Relaxed surfaces of Al2H4Si2O9 (Cc)

Miller indices refer to the conventional cell with roughly a = 8.9 Å, b = 5.1 Å, c = 14.6 Å, beta = 100.5°. A slab's termination, or an adsorbate's site, needn't be the most stable one. Unless it was free, the lattice is the bulk crystal's, which may come from another functional.

A (001) slab (4 Al, 8 H, 18 O and 4 Si atoms), relaxed in r2SCAN+rVV10 with the first 13 atoms held:
34
Lattice="5.1246 0 0 -2.5623 4.4184 0 0 0 26.3507" pbc="T T F"
Si 1.17 2.788 11.578
Si -1.325 4.295 11.596
O 2.641 3.264 12.022
O 0.939 1.327 12.264
O 0.069 3.771 12.255
H 0.386 1.52 14.105
H 0.496 4.33 14.086
H 2.658 2.376 14.76
O 3.1 3.189 15.024
O 0.233 1.563 15.057
O 0.549 4.336 15.05
Al 4.729 0.076 15.984
Al -0.424 3.046 15.982
H 1.996 1.036 6.961
H -0.271 2.694 6.964
O 2.006 1.073 7.916
O -0.266 2.708 7.919
H 2.497 3.476 7.884
O 2.022 4.319 7.898
Al 0.382 1.226 8.906
Al 0.407 4.193 8.904
O 3.951 0.999 9.932
O 1.392 0.001 9.976
O 0.978 2.707 9.965
H 3.547 1.705 10.443
O -1.394 4.283 17.004
O 4.129 1.566 17.061
O 1.167 3.268 17.062
H 1.601 0.624 17.404
Si 3.953 1.635 18.683
Si 1.313 3.149 18.685
O 2.442 2.058 19.055
O 4.231 0.171 19.305
O -0.096 2.659 19.302
